Relaxed point defects in Mg10Sb2Te7 (R-3m)

Each is one defect in a periodic cell, named by the atoms that it adds and removes. Nearby atoms may have rearranged, and its site needn't be the most stable one. Unless it was free, the lattice is the bulk crystal's, which may come from another functional.

One Te vacancy (Mg40Sb8Te27, charge +2), relaxed in r2SCAN+rVV10:
75
Lattice="-8.5906 0 0 -4.2953 -7.4397 0 -4.2953 -2.4799 31.0457" pbc="T T T"
Mg -10.834 -6.242 0.897
Mg -6.309 -6.235 0.864
Mg -4.353 -2.499 0.903
Mg -8.572 -2.376 0.865
Sb -8.575 -4.972 1.743
Sb -2.202 -1.273 2.069
Sb -6.427 -1.261 2.235
Sb -4.299 -4.911 2.258
Mg -8.587 -7.164 3.496
Mg -10.48 -3.854 3.495
Mg -6.703 -3.866 3.534
Mg -12.912 -7.445 3.687
Te -10.667 -6.16 5.404
Te -6.504 -6.215 5.406
Te -8.629 -2.518 5.41
Mg -12.881 -7.44 7.135
Mg -8.611 -7.195 7.277
Mg -10.534 -3.865 7.277
Mg -6.685 -3.867 7.251
Te -4.318 -4.891 8.603
Te -6.39 -1.302 8.611
Te -2.201 -1.275 8.714
Te -8.594 -4.966 9.005
Mg -12.837 -7.392 10.5
Mg -8.518 -7.486 10.62
Mg -6.36 -3.654 10.595
Mg -10.738 -3.618 10.622
Te -10.709 -6.171 12.132
Te -6.364 -6.171 12.121
Te -8.538 -2.398 12.117
Te -4.262 -2.453 12.192
Mg -12.867 -7.423 13.894
Mg -6.454 -3.727 13.939
Mg -8.598 -7.427 13.962
Mg -10.732 -3.732 13.961
Te -15.022 -8.671 15.51
Te -12.886 -4.963 15.535
Te -8.587 -4.956 15.505
Te -6.446 -1.241 15.531
Mg -4.311 -2.493 17.231
Mg -10.776 -6.228 17.253
Mg -6.442 -6.222 17.252
Mg -8.605 -2.478 17.251
Te -12.921 -7.471 18.911
Te -8.618 -7.465 18.887
Te -10.766 -3.744 18.886
Te -6.473 -3.747 18.89
Mg -10.744 -6.206 20.582
Mg -6.457 -6.202 20.584
Mg -8.597 -2.495 20.584
Mg -4.305 -2.491 20.574
Te -15.019 -8.667 22.268
Te -10.725 -8.669 22.277
Te -12.872 -4.952 22.277
Te -8.585 -4.951 22.252
Mg -10.735 -6.2 23.911
Mg -6.456 -6.193 23.913
Mg -8.587 -2.491 23.913
Mg -4.287 -2.48 23.908
Te -8.616 -7.45 25.619
Te -10.75 -3.749 25.619
Te -6.463 -3.744 25.648
Te -12.921 -7.467 25.687
Mg -10.77 -6.222 27.282
Mg -6.487 -6.204 27.266
Mg -8.602 -2.515 27.257
Mg -4.265 -2.472 27.253
Sb -15.021 -8.671 29.011
Sb -10.66 -8.731 28.986
Sb -12.904 -4.874 28.986
Sb -8.619 -4.949 28.985
Mg -12.823 -7.413 29.914
Mg -8.575 -7.411 30.046
Mg -6.504 -3.754 30.121
Mg -10.739 -3.714 30.071

One Te vacancy (Mg40Sb8Te27, charge +1, atomic moments summing to 0.2 μB), relaxed in r2SCAN+rVV10:
75
Lattice="-8.5906 0 0 -4.2953 -7.4397 0 -4.2953 -2.4799 31.0457" pbc="T T T"
Mg -10.751 -6.197 0.913
Mg -6.343 -6.243 0.903
Mg -4.363 -2.493 0.918
Mg -8.607 -2.423 0.911
Sb -8.54 -4.966 1.917
Sb -2.214 -1.277 2.091
Sb -6.461 -1.232 2.147
Sb -4.281 -4.94 2.164
Mg -8.611 -7.291 3.609
Mg -10.583 -3.81 3.6
Mg -12.922 -7.443 3.679
Mg -6.532 -3.766 3.655
Te -10.7 -6.172 5.417
Te -6.481 -6.206 5.409
Te -8.618 -2.497 5.41
Mg -12.89 -7.438 7.11
Mg -6.564 -3.792 7.143
Mg -8.611 -7.284 7.176
Mg -10.616 -3.811 7.177
Te -4.305 -4.923 8.669
Te -6.411 -1.272 8.673
Te -2.201 -1.271 8.713
Te -8.589 -4.96 8.879
Mg -8.545 -7.461 10.535
Mg -12.853 -7.408 10.468
Mg -10.734 -3.657 10.536
Mg -6.387 -3.676 10.52
Te -10.712 -6.171 12.125
Te -6.378 -6.169 12.12
Te -8.544 -2.417 12.116
Te -4.268 -2.455 12.162
Mg -12.867 -7.423 13.865
Mg -8.581 -7.419 13.892
Mg -10.719 -3.717 13.893
Mg -6.445 -3.718 13.888
Te -15.023 -8.672 15.507
Te -10.731 -8.675 15.516
Te -12.879 -4.956 15.517
Te -8.582 -4.953 15.506
Mg -10.758 -6.215 17.223
Mg -6.445 -6.213 17.224
Mg -8.599 -2.482 17.223
Mg -4.301 -2.487 17.213
Te -12.91 -7.465 18.896
Te -8.62 -7.465 18.882
Te -10.765 -3.746 18.882
Te -6.467 -3.743 18.888
Mg -10.745 -6.206 20.583
Mg -6.456 -6.205 20.58
Mg -8.598 -2.493 20.58
Mg -4.297 -2.486 20.578
Te -15.017 -8.667 22.265
Te -10.728 -8.675 22.266
Te -12.882 -4.951 22.266
Te -8.579 -4.95 22.256
Mg -10.752 -6.21 23.936
Mg -6.46 -6.203 23.938
Mg -8.592 -2.494 23.936
Mg -4.288 -2.483 23.935
Te -8.622 -7.457 25.636
Te -10.754 -3.751 25.638
Te -6.464 -3.746 25.641
Te -12.919 -7.469 25.657
Mg -10.78 -6.226 27.321
Mg -6.486 -6.197 27.314
Mg -8.589 -2.506 27.307
Mg -4.264 -2.481 27.304
Sb -14.999 -8.659 29.014
Sb -10.679 -8.721 28.998
Sb -8.643 -4.953 29.011
Sb -12.912 -4.919 29.001
Mg -12.821 -7.429 30.053
Mg -8.569 -7.435 30.093
Mg -6.506 -3.756 30.133
Mg -10.777 -3.698 30.115

One Sb vacancy (Mg40Sb7Te28, charge +1), loosely relaxed in r2SCAN+rVV10:
75
Lattice="-8.5906 0 0 -4.2953 -7.4397 0 -4.2953 -2.4799 31.0457" pbc="T T T"
Mg -10.354 -5.984 0.927
Mg -6.774 -5.989 0.958
Mg -8.595 -2.839 0.967
Mg -4.289 -2.49 0.974
Sb -4.267 -5.04 2.028
Sb -6.482 -1.193 2.021
Sb -2.111 -1.197 2.031
Mg -12.882 -7.448 3.722
Mg -8.571 -7.651 3.825
Mg -10.917 -3.588 3.812
Mg -6.208 -3.584 3.784
Te -10.666 -6.15 5.324
Te -6.482 -6.131 5.288
Te -8.562 -2.549 5.277
Te -4.27 -2.466 5.565
Mg -12.908 -7.465 7.082
Mg -8.612 -7.371 7.168
Mg -10.69 -3.778 7.169
Mg -6.494 -3.758 7.16
Te -4.31 -5.011 8.724
Te -6.481 -1.242 8.728
Te -2.151 -1.247 8.744
Te -8.599 -4.971 8.808
Mg -12.878 -7.437 10.48
Mg -8.568 -7.434 10.519
Mg -10.725 -3.695 10.517
Mg -6.415 -3.698 10.508
Te -10.714 -6.175 12.123
Te -6.408 -6.171 12.139
Te -8.557 -2.453 12.146
Te -4.268 -2.456 12.11
Mg -12.882 -7.434 13.858
Mg -8.586 -7.423 13.871
Mg -10.722 -3.722 13.872
Mg -6.45 -3.722 13.874
Te -8.593 -4.962 15.521
Te -4.295 -4.958 15.5
Te -6.442 -1.24 15.501
Te -2.15 -1.242 15.503
Mg -10.756 -6.214 17.207
Mg -6.452 -6.214 17.206
Mg -8.604 -2.487 17.206
Mg -4.307 -2.491 17.2
Te -12.918 -7.466 18.885
Te -8.619 -7.466 18.883
Te -10.768 -3.745 18.885
Te -6.472 -3.747 18.88
Mg -10.742 -6.205 20.568
Mg -6.46 -6.204 20.567
Mg -8.6 -2.496 20.567
Mg -4.307 -2.488 20.556
Te -15.023 -8.67 22.262
Te -10.729 -8.669 22.258
Te -8.584 -4.951 22.263
Te -12.875 -4.949 22.258
Mg -10.763 -6.215 23.932
Mg -6.435 -6.207 23.927
Mg -8.591 -2.474 23.928
Mg -4.297 -2.48 23.898
Te -8.618 -7.447 25.636
Te -10.753 -3.754 25.636
Te -6.471 -3.746 25.627
Te -12.916 -7.465 25.661
Mg -4.296 -2.475 27.214
Mg -10.737 -6.195 27.334
Mg -6.49 -6.184 27.322
Mg -8.594 -2.543 27.321
Sb -15.035 -8.691 28.993
Sb -10.67 -8.718 28.991
Sb -12.9 -4.84 28.996
Sb -8.584 -4.967 29.071
Mg -12.849 -7.393 29.655
Mg -8.573 -7.479 30.161
Mg -10.748 -3.703 30.167
Mg -6.451 -3.703 30.21

One Sb vacancy (Mg40Sb7Te28, charge -1), relaxed in r2SCAN+rVV10:
75
Lattice="-8.5906 0 0 -4.2953 -7.4397 0 -4.2953 -2.4799 31.0457" pbc="T T T"
Mg -6.976 -5.957 1.037
Mg -10.215 -5.915 1.028
Mg -4.299 -2.491 0.998
Mg -8.652 -3.057 1.068
Sb -4.298 -5.068 2.021
Sb -6.527 -1.21 2.027
Sb -2.104 -1.206 2.013
Mg -12.905 -7.457 3.701
Mg -8.563 -7.48 3.682
Mg -10.763 -3.661 3.686
Mg -6.33 -3.654 3.707
Te -10.701 -6.172 5.405
Te -6.423 -6.161 5.422
Te -8.552 -2.459 5.43
Te -4.257 -2.445 5.454
Mg -12.869 -7.421 7.08
Mg -8.579 -7.396 7.081
Mg -10.7 -3.725 7.08
Mg -6.433 -3.714 7.094
Te -8.596 -4.965 8.81
Te -4.295 -4.962 8.807
Te -6.442 -1.247 8.806
Te -2.152 -1.247 8.795
Mg -12.878 -7.434 10.454
Mg -8.578 -7.442 10.463
Mg -10.735 -3.706 10.464
Mg -6.423 -3.708 10.467
Te -10.709 -6.174 12.159
Te -6.411 -6.173 12.156
Te -8.559 -2.453 12.153
Te -4.266 -2.454 12.174
Mg -12.874 -7.43 13.837
Mg -8.581 -7.424 13.845
Mg -10.724 -3.713 13.845
Mg -6.435 -3.712 13.846
Te -15.027 -8.675 15.514
Te -10.739 -8.678 15.51
Te -12.884 -4.963 15.51
Te -8.587 -4.956 15.515
Mg -10.752 -6.211 17.211
Mg -6.448 -6.21 17.212
Mg -8.6 -2.484 17.211
Mg -4.305 -2.489 17.201
Te -12.909 -7.462 18.878
Te -8.616 -7.462 18.86
Te -10.764 -3.743 18.859
Te -6.46 -3.738 18.859
Mg -10.726 -6.192 20.596
Mg -6.451 -6.191 20.591
Mg -8.587 -2.491 20.591
Mg -4.293 -2.478 20.579
Te -15.022 -8.668 22.212
Te -10.722 -8.671 22.224
Te -12.877 -4.945 22.226
Te -8.573 -4.947 22.204
Mg -4.3 -2.485 23.948
Mg -10.779 -6.227 23.976
Mg -6.444 -6.222 23.976
Mg -8.607 -2.483 23.975
Te -12.92 -7.475 25.595
Te -8.623 -7.432 25.557
Te -10.743 -3.765 25.561
Te -6.484 -3.753 25.593
Mg -4.32 -2.487 27.273
Mg -10.701 -6.174 27.403
Mg -6.485 -6.186 27.398
Mg -8.59 -2.535 27.397
Sb -15.095 -8.727 28.881
Sb -10.696 -8.686 28.907
Sb -12.882 -4.905 28.893
Sb -8.578 -4.954 29.119
Mg -12.92 -7.447 29.774
Mg -8.587 -7.534 30.185
Mg -10.818 -3.69 30.195
Mg -6.368 -3.672 30.196

One Sb vacancy (Mg40Sb7Te28, charge -2, atomic moments summing to 0.3 μB), loosely relaxed in r2SCAN+rVV10:
75
Lattice="-8.5906 0 0 -4.2953 -7.4397 0 -4.2953 -2.4799 31.0457" pbc="T T T"
Mg -4.373 -2.501 1.049
Mg -10.198 -5.934 1.09
Mg -7.119 -6.001 1.33
Mg -8.675 -3.248 1.409
Sb -4.413 -5.104 2.032
Sb -6.635 -1.256 2.048
Sb -2.123 -1.284 2.007
Mg -8.649 -7.413 3.601
Mg -10.755 -3.783 3.627
Mg -12.977 -7.478 3.683
Mg -6.32 -3.643 3.739
Te -10.726 -6.169 5.446
Te -4.232 -2.414 5.432
Te -6.402 -6.139 5.488
Te -8.534 -2.435 5.498
Mg -8.55 -7.361 7.045
Mg -10.668 -3.691 7.048
Mg -12.86 -7.396 7.074
Mg -6.384 -3.659 7.078
Te -8.574 -4.935 8.827
Te -4.261 -4.913 8.824
Te -6.401 -1.203 8.826
Te -2.142 -1.218 8.813
Mg -12.86 -7.401 10.433
Mg -8.556 -7.404 10.446
Mg -10.705 -3.675 10.446
Mg -6.403 -3.671 10.445
Te -6.392 -6.144 12.14
Te -8.539 -2.425 12.141
Te -10.688 -6.145 12.17
Te -4.241 -2.424 12.184
Mg -12.856 -7.405 13.813
Mg -8.558 -7.399 13.83
Mg -10.703 -3.685 13.83
Mg -6.412 -3.687 13.82
Te -10.728 -8.662 15.5
Te -15.003 -8.648 15.487
Te -12.872 -4.946 15.503
Te -8.562 -4.93 15.488
Mg -10.738 -6.197 17.191
Mg -6.432 -6.192 17.206
Mg -8.583 -2.469 17.206
Mg -4.294 -2.477 17.186
Te -8.601 -7.453 18.801
Te -10.753 -3.729 18.804
Te -12.898 -7.455 18.861
Te -6.449 -3.731 18.851
Mg -10.716 -6.195 20.568
Mg -6.453 -6.206 20.589
Mg -8.595 -2.494 20.591
Mg -4.272 -2.467 20.568
Te -8.599 -4.973 22.137
Te -15.039 -8.684 22.168
Te -10.704 -8.667 22.182
Te -12.853 -4.947 22.184
Mg -10.827 -6.265 23.976
Mg -6.421 -6.214 23.964
Mg -8.574 -2.51 23.956
Mg -4.352 -2.54 23.973
Te -12.954 -7.526 25.509
Te -8.575 -7.42 25.539
Te -6.524 -3.793 25.47
Te -10.69 -3.744 25.533
Mg -4.108 -2.381 27.304
Mg -10.701 -6.24 27.386
Mg -8.662 -2.568 27.448
Mg -6.597 -6.224 27.47
Sb -12.945 -4.896 28.577
Sb -10.687 -8.822 28.68
Sb -15.001 -8.665 29.163
Sb -8.666 -4.967 29.224
Mg -12.684 -7.316 29.883
Mg -8.749 -7.606 30.2
Mg -11.029 -3.785 30.216
Mg -6.315 -3.741 30.209

One Mg vacancy (Mg39Sb8Te28, charge -2), loosely relaxed in r2SCAN+rVV10:
75
Lattice="-8.5906 0 0 -4.2953 -7.4397 0 -4.2953 -2.4799 31.0457" pbc="T T T"
Mg -3.339 -1.922 0.101
Mg -10.793 -6.226 0.88
Mg -6.335 -6.274 1.038
Mg -8.596 -2.359 1.038
Sb -4.265 -4.55 1.76
Sb -6.079 -1.416 1.755
Sb -8.583 -4.964 2.078
Sb -1.997 -1.161 2.482
Mg -12.553 -7.239 3.312
Mg -8.588 -7.428 3.639
Mg -10.724 -3.731 3.637
Mg -6.431 -3.705 3.61
Te -10.723 -6.181 5.373
Te -6.391 -6.089 5.484
Te -8.481 -2.462 5.479
Te -4.291 -2.463 5.477
Mg -12.893 -7.427 6.963
Mg -8.511 -7.409 7.021
Mg -10.679 -3.657 7.017
Mg -6.43 -3.694 7.052
Te -8.621 -4.978 8.809
Te -4.28 -4.974 8.819
Te -6.448 -1.219 8.822
Te -2.155 -1.247 8.802
Mg -12.873 -7.43 10.415
Mg -8.608 -7.437 10.43
Mg -10.748 -3.736 10.428
Mg -6.432 -3.711 10.41
Te -10.712 -6.176 12.195
Te -6.417 -6.171 12.152
Te -8.561 -2.457 12.154
Te -4.268 -2.454 12.168
Mg -12.874 -7.428 13.823
Mg -8.578 -7.43 13.828
Mg -10.727 -3.706 13.828
Mg -6.43 -3.707 13.82
Te -6.44 -8.677 15.512
Te -8.59 -4.96 15.525
Te -4.297 -4.956 15.521
Te -6.442 -1.243 15.523
Mg -10.749 -6.21 17.22
Mg -6.456 -6.21 17.216
Mg -8.602 -2.493 17.216
Mg -4.307 -2.49 17.223
Te -12.912 -7.462 18.849
Te -8.616 -7.467 18.886
Te -10.766 -3.742 18.882
Te -6.47 -3.745 18.873
Mg -10.748 -6.206 20.629
Mg -6.426 -6.2 20.615
Mg -8.58 -2.464 20.615
Mg -4.305 -2.488 20.631
Te -15.005 -8.662 22.233
Te -10.75 -8.664 22.221
Te -12.88 -4.977 22.219
Te -8.583 -4.952 22.239
Mg -6.52 -6.232 24.021
Mg -8.651 -2.538 24.024
Mg -4.307 -2.503 23.993
Mg -10.735 -6.213 24.083
Te -8.641 -7.545 25.565
Te -10.843 -3.738 25.57
Te -6.451 -3.735 25.555
Te -12.905 -7.459 25.661
Mg -6.452 -6.202 27.397
Mg -8.608 -2.475 27.399
Mg -4.313 -2.497 27.429
Mg -11.066 -6.395 27.741
Sb -8.73 -5.031 28.591
Sb -15.041 -8.67 28.956
Sb -10.78 -9.115 29.265
Sb -13.274 -4.782 29.269
Mg -8.722 -7.395 29.965
Mg -10.771 -3.839 29.963
Mg -12.822 -7.407 30.133

One interstitial Te atom (Mg40Sb8Te29, charge -2), loosely relaxed in r2SCAN+rVV10:
77
Lattice="-8.5906 0 0 -4.2953 -7.4397 0 -4.2953 -2.4799 31.0457" pbc="T T T"
Mg -3.555 -2.026 0.752
Mg -10.878 -6.286 1.101
Mg -8.697 -2.389 1.523
Mg -6.307 -6.399 1.75
Sb -6.163 -1.432 2.047
Sb -8.617 -5.044 2.148
Sb -4.272 -4.615 2.096
Sb -2.142 -1.35 3.116
Mg -12.559 -7.417 3.693
Mg -8.723 -7.488 3.943
Mg -10.758 -3.95 3.946
Mg -6.466 -3.748 3.891
Te -10.763 -6.261 5.647
Te -6.472 -6.129 5.727
Te -8.512 -2.565 5.735
Te -4.405 -2.556 5.787
Mg -12.986 -7.505 7.193
Mg -8.564 -7.492 7.255
Mg -6.48 -3.763 7.313
Mg -10.766 -3.701 7.252
Te -8.679 -5.016 8.975
Te -4.308 -5.033 9
Te -2.197 -1.283 8.97
Te -6.505 -1.229 9.011
Mg -6.473 -3.73 10.548
Mg -12.916 -7.46 10.568
Mg -8.66 -7.457 10.576
Mg -10.786 -3.768 10.578
Te -6.464 -6.187 12.223
Te -8.604 -2.476 12.234
Te -10.748 -6.188 12.304
Te -4.307 -2.47 12.263
Mg -12.92 -7.436 13.876
Mg -8.598 -7.428 13.891
Mg -10.753 -3.702 13.893
Mg -6.47 -3.718 13.863
Te -6.459 -8.669 15.52
Te -4.342 -4.955 15.522
Te -8.603 -4.948 15.522
Te -6.474 -1.254 15.523
Mg -10.777 -6.204 17.148
Mg -6.478 -6.188 17.185
Mg -8.614 -2.485 17.182
Mg -4.343 -2.486 17.174
Te -10.785 -3.737 18.749
Te -12.917 -7.442 18.808
Te -8.647 -7.442 18.758
Te -6.491 -3.729 18.844
Mg -10.754 -6.169 20.47
Mg -6.471 -6.204 20.497
Mg -8.637 -2.457 20.492
Mg -4.295 -2.449 20.494
Te -15.065 -8.667 21.998
Te -8.634 -4.945 22.044
Te -10.716 -8.637 22.096
Te -12.878 -4.905 22.098
Mg -10.762 -6.179 23.794
Mg -6.44 -6.178 23.784
Mg -8.58 -2.443 23.779
Mg -4.416 -2.511 23.888
Te -12.94 -7.443 25.22
Te -6.533 -3.753 25.338
Te -8.456 -7.444 25.364
Te -10.705 -3.555 25.369
Mg -10.29 -5.894 27.011
Mg -8.781 -2.22 27.238
Mg -6.396 -6.492 27.289
Mg -3.902 -2.273 27.392
Sb -10.73 -8.326 28.198
Sb -12.632 -5.164 28.248
Mg -6.303 -3.615 28.361
Sb -8.549 -4.917 29.069
Sb -14.904 -8.623 29.279
Mg -10.974 -3.889 30.141
Mg -8.834 -7.537 30.172
Mg -12.549 -7.332 30.179
Te -5.272 -2.979 30.831

One interstitial Te atom (Mg40Sb8Te29, charge -1, atomic moments summing to 0.5 μB), relaxed in r2SCAN+rVV10:
77
Lattice="-8.5906 0 0 -4.2953 -7.4397 0 -4.2953 -2.4799 31.0457" pbc="T T T"
Mg -3.612 -2.043 0.712
Mg -10.875 -6.263 1.089
Mg -8.624 -2.406 1.513
Mg -6.307 -6.294 1.767
Sb -6.135 -1.402 2.019
Sb -4.253 -4.567 2.06
Sb -8.633 -5.023 2.172
Sb -2.056 -1.276 3.1
Mg -12.503 -7.369 3.721
Mg -6.431 -3.702 3.918
Mg -8.685 -7.435 3.956
Mg -10.734 -3.903 3.96
Te -10.729 -6.228 5.634
Te -6.443 -6.104 5.689
Te -8.496 -2.535 5.699
Te -4.328 -2.501 5.705
Mg -12.962 -7.484 7.211
Mg -8.539 -7.467 7.276
Mg -10.741 -3.687 7.278
Mg -6.442 -3.73 7.3
Te -2.17 -1.266 8.948
Te -8.649 -4.999 8.951
Te -4.299 -5.012 8.956
Te -6.481 -1.228 8.964
Mg -12.889 -7.444 10.57
Mg -8.645 -7.444 10.583
Mg -10.768 -3.76 10.585
Mg -6.457 -3.72 10.554
Te -6.45 -6.186 12.203
Te -8.596 -2.47 12.211
Te -4.298 -2.468 12.242
Te -10.748 -6.188 12.282
Mg -12.92 -7.44 13.88
Mg -8.6 -7.433 13.892
Mg -10.753 -3.706 13.895
Mg -6.472 -3.722 13.864
Te -6.464 -8.675 15.516
Te -8.608 -4.955 15.516
Te -4.342 -4.958 15.52
Te -6.475 -1.257 15.52
Mg -10.783 -6.211 17.149
Mg -6.48 -6.196 17.183
Mg -8.618 -2.491 17.18
Mg -4.347 -2.492 17.173
Te -12.926 -7.454 18.821
Te -8.653 -7.451 18.772
Te -10.791 -3.745 18.765
Te -6.497 -3.741 18.854
Mg -10.755 -6.183 20.466
Mg -6.484 -6.222 20.491
Mg -8.648 -2.477 20.49
Mg -4.307 -2.464 20.485
Te -15.074 -8.683 22.029
Te -10.73 -8.653 22.119
Te -8.628 -4.96 22.085
Te -12.88 -4.933 22.115
Mg -10.773 -6.198 23.778
Mg -6.428 -6.216 23.786
Mg -8.588 -2.461 23.786
Mg -4.393 -2.518 23.846
Te -12.934 -7.479 25.277
Te -8.475 -7.469 25.392
Te -6.51 -3.772 25.358
Te -10.714 -3.585 25.392
Mg -10.342 -5.945 27.012
Mg -6.389 -6.521 27.247
Mg -8.831 -2.267 27.272
Mg -3.939 -2.293 27.322
Sb -10.772 -8.355 28.318
Mg -6.328 -3.659 28.273
Sb -12.649 -5.198 28.367
Sb -8.579 -4.923 29.005
Sb -15.001 -8.639 29.285
Mg -10.929 -3.889 30.129
Mg -8.848 -7.473 30.176
Mg -12.65 -7.382 30.226
Te -5.518 -3.082 30.901

One interstitial Sb atom (Mg40Sb9Te28, charge +1), loosely relaxed in r2SCAN+rVV10:
77
Lattice="-8.5906 0 0 -4.2953 -7.4397 0 -4.2953 -2.4799 31.0457" pbc="T T T"
Sb -11.171 -5.032 0.283
Mg -4.3 -7.317 0.479
Mg -7.285 -6.97 0.88
Mg -7.75 -2.902 1.004
Mg -4.278 -2.565 1.35
Sb -5.358 -5.004 2.004
Sb -8.8 -5.102 2.119
Sb -6.37 -0.846 2.064
Sb -1.846 -1.624 2.23
Mg -8.446 -7.431 3.89
Mg -12.929 -7.321 3.876
Mg -10.645 -3.778 4.046
Mg -6.492 -3.344 3.957
Te -10.767 -6.167 5.54
Te -4.253 -2.421 5.495
Te -6.439 -6.148 5.568
Te -8.564 -2.406 5.575
Mg -12.919 -7.378 7.259
Mg -8.546 -7.416 7.25
Mg -10.764 -3.758 7.304
Mg -6.463 -3.687 7.263
Te -8.591 -4.946 8.871
Te -4.323 -4.925 8.885
Te -2.138 -1.251 8.875
Te -6.437 -1.202 8.861
Mg -12.845 -7.397 10.57
Mg -8.557 -7.402 10.564
Mg -10.708 -3.674 10.589
Mg -6.411 -3.645 10.576
Te -10.681 -6.128 12.199
Te -6.385 -6.129 12.191
Te -8.531 -2.409 12.2
Te -4.238 -2.405 12.206
Mg -12.836 -7.365 13.883
Mg -8.534 -7.368 13.88
Mg -10.688 -3.656 13.891
Mg -6.389 -3.65 13.887
Te -14.984 -8.613 15.524
Te -10.686 -8.608 15.521
Te -12.834 -4.89 15.522
Te -8.543 -4.893 15.525
Mg -10.688 -6.135 17.17
Mg -6.393 -6.137 17.168
Mg -8.539 -2.408 17.162
Mg -4.251 -2.41 17.167
Te -12.84 -7.378 18.831
Te -6.4 -3.664 18.834
Te -8.544 -7.373 18.867
Te -10.696 -3.65 18.86
Mg -10.675 -6.116 20.475
Mg -6.362 -6.106 20.483
Mg -8.524 -2.391 20.476
Mg -4.24 -2.408 20.472
Te -10.651 -8.588 22.148
Te -14.916 -8.536 22.187
Te -12.783 -4.863 22.17
Te -8.479 -4.82 22.193
Mg -10.616 -6.1 23.763
Mg -6.327 -6.083 23.798
Mg -8.497 -2.35 23.8
Mg -4.203 -2.343 23.765
Te -8.52 -7.333 25.43
Te -10.689 -3.551 25.455
Te -6.295 -3.644 25.536
Te -12.67 -7.37 25.596
Mg -10.571 -5.966 27.008
Mg -6.204 -6.031 27.12
Mg -4.244 -2.324 27.116
Mg -8.473 -2.478 27.201
Sb -15.042 -8.46 28.565
Sb -8.442 -4.971 28.661
Sb -10.517 -9.333 29.311
Sb -12.351 -4.944 29.273
Mg -12.756 -7.613 29.798
Mg -10.132 -3.293 30.149
Mg -9.729 -6.881 30.171
Mg -6.275 -4.78 30.394

One interstitial Sb atom (Mg40Sb9Te28, charge +3), relaxed in r2SCAN+rVV10:
77
Lattice="-8.5906 0 0 -4.2953 -7.4397 0 -4.2953 -2.4799 31.0457" pbc="T T T"
Mg -9.492 -7.176 1.015
Mg -3.095 -3.518 1.027
Mg -8.596 -1.674 0.983
Mg -6.583 -5.587 1.144
Sb -5.813 -2.826 1.426
Sb -3.807 -6.216 1.609
Sb -2.634 -0.914 2.046
Sb -9.133 -4.399 2.076
Sb -6.604 -0.746 3.266
Mg -8.681 -6.741 4.016
Mg -4.97 -7.364 4.076
Mg -7.048 -3.503 4.089
Mg -2.493 -3.468 4.191
Te -4.686 -2.223 5.55
Te -6.699 -5.838 5.639
Te -11.075 -5.94 5.687
Te -9.041 -2.266 5.741
Mg -8.932 -7.263 7.369
Mg -6.683 -3.465 7.436
Mg -13.107 -7.268 7.45
Mg -11.039 -3.552 7.468
Te -8.811 -4.797 8.943
Te -2.43 -1.025 8.919
Te -4.558 -4.79 8.964
Te -6.695 -1.064 8.982
Mg -13.056 -7.251 10.688
Mg -8.73 -7.238 10.663
Mg -6.611 -3.557 10.681
Mg -10.885 -3.531 10.662
Te -10.852 -6.021 12.24
Te -8.711 -2.302 12.243
Te -4.41 -2.302 12.236
Te -6.551 -6.026 12.266
Mg -12.963 -7.299 13.918
Mg -8.675 -7.31 13.908
Mg -10.825 -3.581 13.902
Mg -6.519 -3.574 13.914
Te -10.814 -8.551 15.533
Te -6.509 -8.568 15.532
Te -8.657 -4.846 15.526
Te -4.367 -4.829 15.536
Mg -10.796 -6.084 17.097
Mg -6.503 -6.096 17.097
Mg -8.65 -2.381 17.101
Mg -4.352 -2.368 17.1
Te -12.918 -7.372 18.82
Te -8.611 -7.393 18.816
Te -10.757 -3.674 18.82
Te -6.474 -3.655 18.825
Mg -6.44 -6.163 20.343
Mg -10.739 -6.147 20.339
Mg -8.589 -2.436 20.346
Mg -4.294 -2.427 20.338
Te -14.891 -8.7 22.149
Te -10.673 -8.575 22.117
Te -8.451 -4.982 22.135
Te -12.809 -4.856 22.13
Mg -6.294 -6.217 23.611
Mg -10.67 -6.094 23.574
Mg -8.438 -2.515 23.616
Mg -4.244 -2.362 23.554
Te -12.729 -7.412 25.436
Te -6.279 -3.678 25.42
Te -8.166 -7.764 25.582
Te -10.298 -4.08 25.622
Mg -10.361 -6.637 26.825
Mg -12.482 -2.859 26.788
Mg -6.149 -6.103 26.907
Mg -8.288 -2.397 26.902
Sb -13.017 -4.236 29.149
Sb -14.007 -9.64 29.253
Sb -10.833 -7.943 29.266
Sb -7.587 -5.98 29.27
Mg -10.304 -4.99 29.75
Mg -8.138 -8.833 29.881
Mg -7.027 -3.291 30.145
Mg -13.455 -6.943 30.154
